Relaxed structures from a DFT study of an N dangling bond (backed by three Ga) near the interface of Si3N4 on the polar faces of GaN

They can include metastable forms and reference structures, such as a clean host or a free molecule. Learned potentials proposed many of the starting structures, and made any amorphous part.

A reaction's end (Ga75H22N146Si50, net moment 1 μB), relaxed in r2SCAN:
293
Lattice="11.4786 0 0 -0.4415 11.4701 0 -0.2932 -0.2245 23.9293" pbc="T T T"
H 7.257 10.292 0.003
N 10.161 1.235 0.431
N 0.05 6.626 0.545
N 9.181 4.405 0.688
N 1.691 0.434 0.838
N 6.99 1.97 0.797
N 3.835 2.708 0.84
N 0.761 3.568 0.834
N 6.127 4.981 0.762
N 2.173 8.855 0.83
N 10.549 9.642 0.767
N 4.307 11.088 0.78
N 3.062 5.772 0.864
N 5.264 8.079 0.895
N 7.423 10.404 0.993
N 8.338 7.338 1.096
Ga 8.74 2.494 1.244
Ga 10.166 7.846 1.318
Ga 9.238 10.97 1.303
Ga 6.534 0.272 1.436
Ga 0.404 1.678 1.351
Ga 5.685 3.166 1.412
Ga 10.95 4.876 1.419
Ga 4.753 6.261 1.416
Ga 1.794 7.028 1.368
Ga 0.846 10.184 1.377
Ga 3.376 0.896 1.458
Ga 2.582 4.083 1.463
Ga 7.839 5.53 1.478
Ga 6.998 8.622 1.544
Ga 3.918 9.34 1.496
N 0.357 1.741 3.331
N 8.798 2.502 3.265
N 10.968 4.831 3.339
N 10.115 7.849 3.303
N 9.222 10.938 3.287
N 6.535 0.196 3.393
N 3.476 0.945 3.406
N 5.652 3.259 3.369
N 2.571 4.001 3.406
N 7.871 5.533 3.4
N 4.816 6.316 3.385
N 1.696 7.089 3.351
N 3.91 9.364 3.413
N 0.817 10.123 3.354
N 7 8.617 3.458
Ga 1.682 0.449 3.984
Ga 10.094 1.235 3.986
Ga 7.014 1.995 3.955
Ga 3.899 2.732 4.029
Ga 0.804 3.507 3.996
Ga 9.216 4.259 3.988
Ga 6.096 5.025 4.029
Ga 3.025 5.805 3.984
Ga -0.049 6.6 4.013
Ga 8.353 7.334 4.002
Ga 2.122 8.863 4.02
Ga 10.533 9.65 3.969
Ga 7.459 10.43 4
Ga 5.229 8.083 4.056
Ga 4.348 11.157 4.054
N 7.008 1.987 5.927
N 9.218 4.272 5.936
N 3.022 5.805 5.948
N 8.345 7.344 5.948
N 10.53 9.648 5.93
N 1.688 0.457 5.958
N 10.094 1.223 5.951
N 3.902 2.742 5.978
N 0.81 3.51 5.952
N 6.113 5.031 5.966
N -0.065 6.582 5.96
N 5.228 8.095 5.989
N 2.131 8.876 5.968
N 7.456 10.415 5.953
N 4.345 11.16 5.997
Ga 6.562 0.208 6.597
Ga 3.446 0.964 6.62
Ga 0.38 1.731 6.622
Ga 8.764 2.49 6.586
Ga 5.674 3.241 6.593
Ga 2.577 4.023 6.6
Ga 10.982 4.788 6.591
Ga 7.886 5.554 6.56
Ga 4.784 6.3 6.601
Ga 1.713 7.086 6.593
Ga 10.103 7.878 6.596
Ga 7.007 8.624 6.572
Ga 3.896 9.371 6.61
Ga 0.809 10.151 6.619
Ga 9.217 10.911 6.606
N 8.76 2.497 8.537
N 5.668 3.237 8.543
N 10.994 4.791 8.542
N 7.881 5.566 8.498
N 4.789 6.29 8.547
N 1.718 7.089 8.534
N 10.11 7.905 8.546
N 6.998 8.628 8.516
N 3.893 9.357 8.549
N 6.549 0.195 8.558
N 3.446 0.967 8.575
N 0.39 1.728 8.595
N 2.578 4.019 8.558
N 0.818 10.149 8.59
N 9.216 10.909 8.567
Ga 9.206 4.302 9.127
Ga -0.053 6.602 9.138
Ga 8.336 7.355 9.119
Ga 5.236 8.084 9.139
Ga 10.088 1.228 9.195
Ga 6.995 1.979 9.188
Ga 3.898 2.751 9.216
Ga 0.834 3.515 9.242
Ga 6.13 5.018 9.156
Ga 3.014 5.801 9.199
Ga 2.135 8.86 9.222
Ga 7.445 10.397 9.186
Ga 4.319 11.142 9.175
Ga 1.708 0.443 9.283
Ga 10.547 9.68 9.283
N 8.347 7.378 11.034
N 10.065 1.244 11.134
N 9.199 4.342 11.051
N 6.143 4.986 11.107
N 3.006 5.803 11.144
N -0.058 6.636 11.057
N 5.248 8.049 11.075
N 4.278 11.095 11.11
N 6.995 1.961 11.156
N 3.897 2.758 11.171
N 0.828 3.529 11.239
N 2.147 8.833 11.179
N 7.431 10.395 11.154
N 1.719 0.429 11.266
N 10.556 9.743 11.316
Ga 6.478 0.155 11.713
Ga 8.775 2.566 11.697
Ga 10.961 4.869 11.654
Ga 7.872 5.624 11.716
Ga 4.799 6.253 11.704
Ga 10.093 7.899 11.732
Ga 7 8.588 11.703
Ga 3.934 9.284 11.75
Ga 5.669 3.219 11.774
Ga 1.676 7.051 11.817
Ga 3.491 0.965 11.863
Ga 0.352 1.713 11.853
Ga 2.605 4.053 11.923
Ga 9.128 11.001 11.867
Ga 0.93 10.104 12.01
H 3.768 1.12 13.443
H 0.207 1.523 13.39
N 6.105 -0.011 13.544
N 8.947 2.951 13.549
N 10.794 5.2 13.587
N 8.083 5.776 13.632
N 5.014 6.101 13.599
N 9.999 7.82 13.63
N 6.986 8.281 13.593
N 1.403 7.124 13.74
N 4.06 8.679 13.742
N 2.951 4.274 13.796
N 9.028 -0.01 13.93
N 5.58 3.132 13.862
H -0.014 4.535 14.005
N 1.567 9.811 13.958
H 6.552 3.381 14.085
Si 9.15 4.572 14.082
H 4.264 9.617 14.124
Si 8.403 7.419 14.15
Si 5.498 7.608 14.194
Si -0.217 6.836 14.267
Si 4.558 4.647 14.353
H 0.445 2.659 14.453
Si 2.385 8.333 14.481
H 9.327 10.963 14.48
Si 5.598 1.323 14.57
Si 6.962 11.168 14.615
Si 8.836 1.711 14.708
N 0.551 3.397 15.154
N 7.256 1.368 15.274
Si 2.175 3.902 15.265
Si 0.893 10.592 15.251
N 1.52 0.801 15.497
N 9.202 4.326 15.75
N 10.669 10.64 15.678
N 3.368 2.734 15.844
N 4.656 0.452 15.898
N 10.097 1.833 15.906
N 5.696 7.644 15.906
N 8.471 7.855 15.858
N 6.591 10.168 15.925
N -0.387 6.787 16.018
N 4.711 4.829 16.084
Si 10.612 3.457 16.176
N 2.805 8.037 16.169
Si -0.102 0.802 16.277
Si 3.02 1.171 16.272
H 9.038 5.114 16.363
N 1.955 5.251 16.395
Si 7.04 8.583 16.443
Si 9.807 7.584 16.904
Si 4.377 7.923 16.901
N 1.289 10.025 16.895
Si 5.271 10.86 16.915
Si 4.54 3.336 16.975
H 6.426 2.058 17.061
Si 3.45 5.389 17.201
Si 0.504 5.749 17.152
Si -0.364 10.197 17.301
N 4.25 9.573 17.528
N 11.073 4.208 17.616
Si 2.511 9.164 17.601
N 5.698 2.358 17.715
N 2.589 1.344 17.919
H 6.804 6.07 17.898
N 10.305 8.915 17.946
N -0.14 0.319 18
N 9.398 6.433 18.097
N 4.066 6.693 18.101
N 6.851 0.119 18.166
N 3.498 3.995 18.194
N 7.092 8.765 18.154
H 2.042 0.604 18.331
N 0.615 6.74 18.589
H 8.731 2.144 18.66
Si 7.937 6.01 18.836
Si 2.675 2.721 18.928
Si 7.375 10.363 18.871
Si 5.908 1.272 19.148
N 9.639 2.209 19.114
Si 10.061 3.888 19.055
N 2.111 8.846 19.336
Si 10.361 0.688 19.412
N 8.358 4.437 19.359
Si 10.578 6.507 19.374
N 8.981 10.677 19.489
Si 6.515 8.133 19.727
Si 10.111 9.296 19.655
Si 4.284 6.272 19.824
Si 1.613 7.264 19.943
N 4.981 -0.076 19.95
N 1.312 3.023 19.966
N 3.829 2.279 20.098
N 10.936 4.972 20.081
N 5.428 4.891 20.166
N 2.574 5.856 20.274
N 7.52 6.892 20.29
N 9.926 7.763 20.32
N 4.907 7.918 20.274
N 6.644 9.766 20.314
N 6.408 2.467 20.369
Si 7.111 4.037 20.444
N 2.144 0.313 20.507
Si 1.136 4.649 20.612
N -0.024 9.891 20.602
Si 1.721 10.058 20.585
Si 4.896 3.351 20.748
Si 3.777 0.726 20.793
Si 4.794 9.736 20.804
N 10.985 0.946 21.128
Si 1.13 1.592 21.051
H -0.385 10.697 21.127
Si 8.73 7.429 21.504
H 0.177 8.231 21.527
N 0.722 7.369 21.57
N 3.147 9.864 21.676
Si 7.296 10.159 21.894
N 8.344 0.36 22.109
N 7.345 4.318 22.184
N 0.786 4.828 22.322
N 8.356 8.902 22.26
H 7.534 0.916 22.404
N 4.508 3.584 22.408
N 9.557 6.052 22.386
N 5.549 10.151 22.402
N 4.067 0.919 22.473
Si 9.798 1.286 22.486
N 1.666 2.29 22.539
N 10.116 3.056 22.517
H 5.264 6.01 22.527
Si -0.147 6.238 22.652
Si 8.959 4.421 22.843
H 6.679 6.873 22.805
Si 5.747 4.683 22.945
Si 3.414 2.378 23.049
Si 0.379 3.355 23.041
Si 4.059 10.814 22.958
H 7.217 7.105 23.282
H 1.94 8.626 23.737
H 10.163 9.408 23.675
H 4.994 7.914 23.805

A reaction's end (Ga75H22N146Si50, net moment 1 μB), relaxed in r2SCAN:
293
Lattice="11.4786 0 0 -0.4415 11.4701 0 -0.2932 -0.2245 23.9293" pbc="T T T"
H 7.258 10.292 0.003
N 10.161 1.235 0.431
N 0.051 6.626 0.546
N 9.181 4.405 0.688
N 1.691 0.434 0.839
N 6.991 1.97 0.797
N 3.835 2.708 0.84
N 0.761 3.568 0.834
N 6.127 4.981 0.762
N 2.173 8.855 0.83
N 10.549 9.641 0.768
N 4.307 11.087 0.78
N 3.062 5.772 0.865
N 5.264 8.079 0.896
N 7.423 10.404 0.993
N 8.338 7.338 1.096
Ga 8.74 2.494 1.244
Ga 10.166 7.845 1.319
Ga 9.238 10.97 1.304
Ga 6.534 0.271 1.437
Ga 0.404 1.678 1.351
Ga 5.685 3.166 1.412
Ga 10.95 4.875 1.42
Ga 4.753 6.261 1.417
Ga 1.794 7.028 1.368
Ga 0.846 10.184 1.377
Ga 3.376 0.896 1.458
Ga 2.582 4.083 1.464
Ga 7.839 5.53 1.478
Ga 6.998 8.622 1.544
Ga 3.918 9.34 1.496
N 0.357 1.74 3.331
N 8.798 2.502 3.265
N 10.968 4.831 3.339
N 10.115 7.849 3.304
N 9.222 10.938 3.287
N 6.535 0.196 3.393
N 3.476 0.945 3.406
N 5.652 3.258 3.369
N 2.571 4.001 3.406
N 7.871 5.533 3.4
N 4.816 6.315 3.386
N 1.697 7.089 3.352
N 3.91 9.364 3.413
N 0.817 10.123 3.354
N 7 8.617 3.458
Ga 1.682 0.449 3.985
Ga 10.094 1.235 3.986
Ga 7.014 1.994 3.955
Ga 3.899 2.732 4.029
Ga 0.804 3.507 3.996
Ga 9.216 4.259 3.988
Ga 6.096 5.025 4.029
Ga 3.025 5.805 3.984
Ga -0.049 6.599 4.013
Ga 8.353 7.334 4.002
Ga 2.122 8.862 4.021
Ga 10.533 9.65 3.969
Ga 7.459 10.43 4.001
Ga 5.229 8.083 4.056
Ga 4.348 11.157 4.054
N 7.008 1.987 5.927
N 9.218 4.272 5.937
N 3.022 5.805 5.948
N 8.345 7.344 5.948
N 10.53 9.647 5.93
N 1.688 0.457 5.958
N 10.094 1.223 5.951
N 3.902 2.742 5.978
N 0.81 3.509 5.952
N 6.113 5.031 5.967
N -0.065 6.582 5.96
N 5.228 8.095 5.99
N 2.131 8.876 5.968
N 7.456 10.414 5.953
N 4.345 11.159 5.997
Ga 6.562 0.208 6.597
Ga 3.446 0.964 6.62
Ga 0.38 1.731 6.622
Ga 8.764 2.49 6.586
Ga 5.674 3.241 6.593
Ga 2.577 4.023 6.6
Ga 10.982 4.788 6.591
Ga 7.886 5.554 6.56
Ga 4.784 6.3 6.602
Ga 1.713 7.086 6.593
Ga 10.103 7.878 6.596
Ga 7.007 8.624 6.572
Ga 3.896 9.371 6.611
Ga 0.809 10.151 6.619
Ga 9.217 10.911 6.607
N 8.76 2.497 8.538
N 5.668 3.236 8.544
N 10.994 4.791 8.542
N 7.881 5.566 8.498
N 4.789 6.29 8.547
N 1.718 7.089 8.534
N 10.11 7.905 8.547
N 6.999 8.627 8.516
N 3.893 9.357 8.549
N 6.549 0.195 8.558
N 3.446 0.967 8.575
N 0.39 1.728 8.595
N 2.578 4.019 8.558
N 0.818 10.149 8.59
N 9.216 10.909 8.567
Ga 9.206 4.302 9.127
Ga -0.053 6.602 9.138
Ga 8.336 7.355 9.12
Ga 5.236 8.084 9.139
Ga 10.088 1.228 9.195
Ga 6.995 1.979 9.188
Ga 3.898 2.751 9.216
Ga 0.834 3.515 9.242
Ga 6.13 5.018 9.156
Ga 3.014 5.801 9.199
Ga 2.135 8.86 9.222
Ga 7.445 10.397 9.186
Ga 4.319 11.142 9.175
Ga 1.708 0.443 9.283
Ga 10.547 9.68 9.283
N 8.347 7.378 11.034
N 10.065 1.244 11.134
N 9.199 4.342 11.051
N 6.143 4.986 11.107
N 3.006 5.803 11.144
N -0.058 6.636 11.057
N 5.248 8.049 11.075
N 4.279 11.095 11.11
N 6.995 1.961 11.156
N 3.897 2.758 11.171
N 0.829 3.529 11.239
N 2.147 8.833 11.179
N 7.431 10.395 11.154
N 1.719 0.429 11.266
N 10.556 9.743 11.316
Ga 6.478 0.155 11.713
Ga 8.775 2.566 11.697
Ga 10.961 4.869 11.654
Ga 7.873 5.624 11.716
Ga 4.799 6.253 11.704
Ga 10.093 7.899 11.732
Ga 7.001 8.588 11.703
Ga 5.669 3.219 11.774
Ga 1.676 7.051 11.817
Ga 3.934 9.283 11.75
Ga 3.492 0.965 11.863
Ga 0.352 1.713 11.853
Ga 2.605 4.053 11.923
Ga 9.128 11.001 11.867
Ga 0.93 10.104 12.01
H 3.768 1.12 13.443
H 0.207 1.523 13.39
N 6.104 -0.01 13.544
N 8.947 2.951 13.549
N 10.794 5.2 13.587
N 8.083 5.776 13.632
N 5.014 6.101 13.599
N 9.999 7.82 13.63
N 6.986 8.282 13.593
N 1.403 7.124 13.74
N 4.06 8.679 13.743
N 2.951 4.274 13.797
N 9.028 -0.01 13.931
N 5.58 3.132 13.862
H -0.014 4.535 14.005
N 1.567 9.811 13.958
H 6.552 3.381 14.085
Si 9.15 4.572 14.083
H 4.264 9.617 14.124
Si 8.403 7.419 14.15
Si 5.498 7.608 14.195
Si -0.217 6.836 14.267
Si 4.557 4.647 14.353
H 0.445 2.659 14.453
Si 2.385 8.333 14.481
H 9.326 10.963 14.48
Si 5.598 1.323 14.57
Si 6.962 11.168 14.616
Si 8.836 1.712 14.708
N 0.551 3.397 15.154
N 7.256 1.368 15.274
Si 2.175 3.902 15.265
Si 0.893 10.593 15.251
N 1.52 0.801 15.497
N 9.202 4.326 15.75
N 10.669 10.64 15.678
N 3.368 2.734 15.844
N 4.655 0.452 15.898
N 10.096 1.834 15.906
N 5.695 7.644 15.906
N 8.471 7.855 15.859
N 6.591 10.168 15.925
N -0.387 6.787 16.018
N 4.711 4.829 16.084
Si 10.612 3.457 16.176
N 2.805 8.037 16.169
Si -0.102 0.802 16.277
Si 3.019 1.171 16.272
H 9.038 5.114 16.363
N 1.955 5.251 16.395
Si 7.04 8.583 16.443
Si 9.806 7.584 16.904
Si 4.377 7.923 16.901
N 1.289 10.025 16.895
Si 5.271 10.86 16.915
Si 4.54 3.337 16.976
H 6.426 2.058 17.061
Si 3.45 5.389 17.201
Si 0.504 5.749 17.152
Si -0.364 10.197 17.301
N 4.249 9.573 17.528
N 11.073 4.209 17.616
Si 2.511 9.164 17.601
N 5.698 2.359 17.715
N 2.589 1.344 17.919
H 6.804 6.07 17.898
N 10.305 8.915 17.946
N -0.14 0.319 18
N 9.398 6.434 18.097
N 4.066 6.693 18.101
N 6.851 0.12 18.166
N 3.498 3.996 18.194
N 7.092 8.765 18.155
H 2.041 0.605 18.331
N 0.615 6.74 18.589
H 8.734 2.144 18.655
Si 7.937 6.01 18.836
Si 2.675 2.721 18.928
Si 7.375 10.363 18.872
Si 5.908 1.272 19.148
N 9.64 2.209 19.113
Si 10.061 3.889 19.055
N 2.11 8.846 19.336
Si 10.361 0.689 19.412
N 8.359 4.437 19.36
Si 10.578 6.507 19.374
N 8.981 10.677 19.489
Si 6.515 8.134 19.727
Si 10.111 9.297 19.655
Si 4.284 6.273 19.825
Si 1.613 7.265 19.944
N 4.98 -0.076 19.95
N 1.312 3.023 19.967
N 3.829 2.279 20.098
N 10.936 4.973 20.081
N 5.428 4.891 20.166
N 2.574 5.856 20.274
N 7.52 6.892 20.291
N 9.926 7.764 20.32
N 4.907 7.918 20.274
N 6.644 9.766 20.314
N 6.408 2.467 20.369
Si 7.111 4.037 20.445
N 2.144 0.313 20.507
Si 1.136 4.65 20.613
N -0.024 9.892 20.602
Si 1.721 10.058 20.585
Si 4.896 3.351 20.748
Si 3.777 0.727 20.793
Si 4.794 9.736 20.804
N 10.985 0.946 21.128
Si 1.13 1.592 21.051
H -0.385 10.698 21.126
Si 8.731 7.429 21.504
H 0.178 8.231 21.528
N 0.722 7.369 21.57
N 3.147 9.864 21.676
Si 7.296 10.159 21.894
N 8.344 0.36 22.109
N 7.345 4.318 22.184
N 0.786 4.828 22.322
N 8.356 8.902 22.26
H 7.534 0.917 22.402
N 4.508 3.584 22.408
N 9.556 6.053 22.387
N 5.549 10.151 22.402
N 4.067 0.919 22.473
Si 9.798 1.286 22.485
N 1.666 2.29 22.54
N 10.115 3.056 22.517
H 5.262 6.01 22.527
Si -0.146 6.238 22.652
Si 8.959 4.421 22.843
H 6.675 6.875 22.805
Si 5.747 4.683 22.945
Si 3.414 2.378 23.049
Si 0.379 3.355 23.041
Si 4.059 10.814 22.958
H 7.213 7.108 23.281
H 1.94 8.626 23.737
H 10.162 9.407 23.675
H 4.994 7.913 23.806

A reaction's end (Ga75H22N146Si50, net moment 1 μB), relaxed in r2SCAN:
293
Lattice="11.4786 0 0 -0.4415 11.4701 0 -0.2932 -0.2245 23.9293" pbc="T T T"
H 7.305 10.258 0.003
N 10.167 1.224 0.432
N 0.049 6.622 0.548
N 9.19 4.394 0.691
N 1.697 0.425 0.837
N 7.003 1.957 0.79
N 3.847 2.707 0.838
N 0.773 3.563 0.837
N 6.146 4.974 0.768
N 2.181 8.849 0.829
N 10.556 9.626 0.787
N 4.312 11.083 0.773
N 3.071 5.77 0.865
N 5.282 8.07 0.891
N 8.33 7.334 0.965
N 7.438 10.386 0.996
Ga 8.747 2.491 1.25
Ga 9.249 10.964 1.315
Ga 6.545 0.258 1.429
Ga 0.413 1.673 1.351
Ga 5.701 3.162 1.406
Ga 10.959 4.869 1.42
Ga 4.766 6.253 1.415
Ga 1.797 7.022 1.366
Ga 10.157 7.83 1.356
Ga 0.857 10.176 1.388
Ga 3.383 0.895 1.453
Ga 2.594 4.08 1.466
Ga 7.857 5.54 1.485
Ga 3.931 9.33 1.487
Ga 7.016 8.601 1.561
N 0.365 1.736 3.331
N 8.806 2.497 3.267
N 10.976 4.827 3.341
N 10.119 7.842 3.317
N 9.232 10.932 3.294
N 6.545 0.187 3.387
N 3.484 0.942 3.402
N 5.663 3.252 3.366
N 2.58 3.997 3.407
N 7.883 5.537 3.399
N 4.826 6.31 3.385
N 1.704 7.084 3.351
N 3.921 9.357 3.406
N 0.826 10.118 3.361
N 7.014 8.606 3.463
Ga 1.691 0.446 3.986
Ga 10.102 1.231 3.989
Ga 7.021 1.987 3.954
Ga 3.91 2.728 4.026
Ga 0.812 3.503 3.996
Ga 9.222 4.257 3.988
Ga 6.108 5.02 4.026
Ga 3.034 5.801 3.983
Ga -0.04 6.596 4.019
Ga 8.363 7.328 4.019
Ga 2.133 8.857 4.02
Ga 10.542 9.642 3.977
Ga 7.467 10.422 4.003
Ga 4.356 11.151 4.049
Ga 5.239 8.077 4.056
N 7.014 1.982 5.926
N 9.224 4.269 5.937
N 3.029 5.802 5.947
N 10.537 9.645 5.935
N 1.694 0.454 5.958
N 10.101 1.22 5.953
N 3.909 2.739 5.976
N 0.816 3.506 5.952
N 6.12 5.028 5.965
N -0.058 6.579 5.964
N 8.351 7.341 5.959
N 5.234 8.092 5.99
N 2.138 8.873 5.968
N 7.462 10.411 5.955
N 4.351 11.156 5.993
Ga 6.567 0.205 6.596
Ga 3.453 0.962 6.618
Ga 0.387 1.728 6.623
Ga 8.77 2.487 6.585
Ga 5.68 3.238 6.591
Ga 2.584 4.02 6.598
Ga 10.988 4.784 6.592
Ga 7.891 5.549 6.563
Ga 4.79 6.296 6.6
Ga 1.72 7.083 6.593
Ga 10.111 7.875 6.601
Ga 7.011 8.622 6.575
Ga 3.902 9.368 6.609
Ga 0.817 10.149 6.619
Ga 9.223 10.908 6.608
N 8.764 2.495 8.537
N 5.672 3.235 8.542
N 10.998 4.789 8.543
N 7.885 5.564 8.5
N 4.793 6.288 8.546
N 1.722 7.088 8.534
N 10.115 7.904 8.55
N 7.002 8.627 8.518
N 3.896 9.356 8.548
N 6.552 0.194 8.558
N 3.45 0.966 8.573
N 0.394 1.727 8.595
N 2.582 4.018 8.557
N 0.822 10.148 8.59
N 9.22 10.908 8.568
Ga 9.21 4.3 9.127
Ga -0.049 6.6 9.138
Ga 8.339 7.354 9.119
Ga 5.239 8.083 9.138
Ga 10.091 1.227 9.195
Ga 6.998 1.978 9.187
Ga 3.902 2.75 9.215
Ga 0.838 3.513 9.242
Ga 6.133 5.016 9.155
Ga 3.017 5.8 9.197
Ga 2.138 8.859 9.222
Ga 7.448 10.397 9.185
Ga 4.322 11.141 9.172
Ga 1.712 0.442 9.282
Ga 10.551 9.68 9.283
N 8.348 7.379 11.034
N 10.067 1.244 11.135
N 9.201 4.342 11.051
N 6.145 4.987 11.105
N 3.007 5.803 11.142
N -0.056 6.636 11.057
N 5.248 8.049 11.074
N 4.279 11.096 11.107
N 6.996 1.964 11.154
N 3.898 2.759 11.17
N 0.83 3.528 11.238
N 2.147 8.835 11.179
N 7.432 10.396 11.154
N 1.721 0.429 11.265
N 10.557 9.744 11.316
Ga 6.478 0.158 11.708
Ga 8.777 2.567 11.697
Ga 10.963 4.869 11.654
Ga 7.874 5.625 11.714
Ga 4.799 6.253 11.7
Ga 10.095 7.899 11.73
Ga 7.001 8.589 11.7
Ga 3.934 9.285 11.747
Ga 5.67 3.221 11.773
Ga 1.678 7.052 11.816
Ga 3.493 0.966 11.861
Ga 0.354 1.712 11.853
Ga 2.604 4.054 11.923
Ga 9.129 11.002 11.866
Ga 0.93 10.106 12.011
H 3.768 1.124 13.443
H 0.211 1.519 13.39
N 6.098 -0.003 13.538
N 8.95 2.952 13.549
N 10.795 5.203 13.586
N 8.083 5.777 13.63
N 5.01 6.103 13.595
N 9.998 7.822 13.627
N 6.983 8.282 13.589
N 1.403 7.127 13.738
N 4.056 8.683 13.739
N 2.943 4.279 13.798
N 9.024 -0.005 13.929
N 5.573 3.138 13.861
H -0.015 4.537 14.005
N 1.56 9.815 13.963
H 6.543 3.387 14.088
Si 9.152 4.574 14.08
Si 8.402 7.42 14.146
H 4.262 9.62 14.121
Si 5.493 7.61 14.187
Si -0.217 6.839 14.265
Si 4.549 4.652 14.351
H 0.444 2.655 14.454
Si 2.381 8.337 14.48
H 9.317 10.964 14.482
Si 5.588 1.329 14.564
Si 6.955 11.178 14.607
Si 8.832 1.715 14.709
N 0.545 3.397 15.151
N 7.249 1.375 15.268
Si 2.166 3.909 15.267
Si 0.882 10.589 15.26
N 1.508 0.798 15.51
N 9.203 4.328 15.747
N 10.658 10.634 15.691
N 3.356 2.736 15.844
N 4.647 0.457 15.894
N 10.089 1.833 15.912
N 5.69 7.649 15.898
N 8.469 7.861 15.852
N 6.581 10.176 15.912
N -0.387 6.795 16.015
N 4.699 4.832 16.082
Si 10.61 3.456 16.175
N 2.801 8.04 16.168
Si -0.115 0.796 16.288
Si 3.01 1.174 16.275
H 9.047 5.119 16.357
N 1.942 5.256 16.401
Si 7.035 8.592 16.423
Si 9.804 7.586 16.9
Si 4.373 7.926 16.895
N 1.278 10.019 16.902
Si 5.264 10.865 16.907
Si 4.528 3.34 16.973
H 6.415 2.062 17.053
Si 3.44 5.394 17.201
Si 0.489 5.753 17.162
Si -0.372 10.19 17.315
N 4.244 9.577 17.525
N 11.069 4.204 17.615
Si 2.507 9.164 17.603
N 5.688 2.362 17.709
H 6.827 6.011 17.763
N 2.591 1.347 17.926
N -0.152 0.312 18.012
N 10.289 8.911 17.958
N 9.404 6.428 18.082
N 4.066 6.697 18.098
N 7.075 8.782 18.13
N 6.849 0.127 18.157
N 3.49 3.999 18.195
H 2.046 0.606 18.341
N 0.587 6.746 18.602
H 8.734 2.135 18.666
Si 7.919 5.981 18.75
Si 2.665 2.729 18.933
Si 7.367 10.367 18.859
Si 5.909 1.278 19.14
N 9.638 2.201 19.127
Si 10.056 3.883 19.053
N 8.349 4.424 19.324
N 2.106 8.846 19.337
Si 10.357 0.68 19.425
Si 10.544 6.512 19.396
N 8.966 10.669 19.517
Si 6.488 8.134 19.682
Si 10.086 9.272 19.668
Si 4.275 6.276 19.823
N 4.969 -0.063 19.941
Si 1.598 7.264 19.942
N 1.291 3.021 19.962
N 3.803 2.301 20.123
N 10.921 4.968 20.081
N 5.423 4.901 20.167
N 7.482 6.868 20.17
N 2.564 5.859 20.266
N 4.889 7.932 20.264
N 6.624 9.766 20.294
N 6.395 2.475 20.359
Si 7.113 4.042 20.431
N 9.853 7.753 20.354
N 2.137 0.311 20.508
Si 1.121 4.649 20.609
N -0.038 9.877 20.603
Si 1.709 10.056 20.585
Si 3.77 0.739 20.79
Si 4.892 3.366 20.754
Si 4.769 9.735 20.786
N 10.987 0.933 21.139
Si 1.128 1.593 21.054
H -0.396 10.689 21.122
Si 8.601 7.337 21.521
H 0.147 8.22 21.518
N 0.702 7.365 21.56
N 3.138 9.87 21.676
Si 7.232 10.215 21.866
N 8.335 0.376 22.112
N 7.37 4.301 22.171
N 0.794 4.827 22.322
N 8.329 8.925 22.256
N 4.524 3.623 22.417
N 9.573 6.011 22.372
N 5.535 10.164 22.386
N 4.076 0.933 22.468
H 7.547 0.925 22.477
Si 9.81 1.282 22.494
N 1.679 2.293 22.537
N 10.134 3.041 22.525
H 7.317 7.18 22.49
H 5.452 6.098 22.566
Si -0.153 6.23 22.649
Si 8.978 4.399 22.843
Si 5.791 4.713 22.946
Si 3.431 2.399 23.046
Si 0.393 3.354 23.044
Si 4.047 10.824 22.954
H 1.94 8.622 23.736
H 10.2 9.391 23.695
H 5.026 7.89 23.8
H 7.948 7.148 23.872
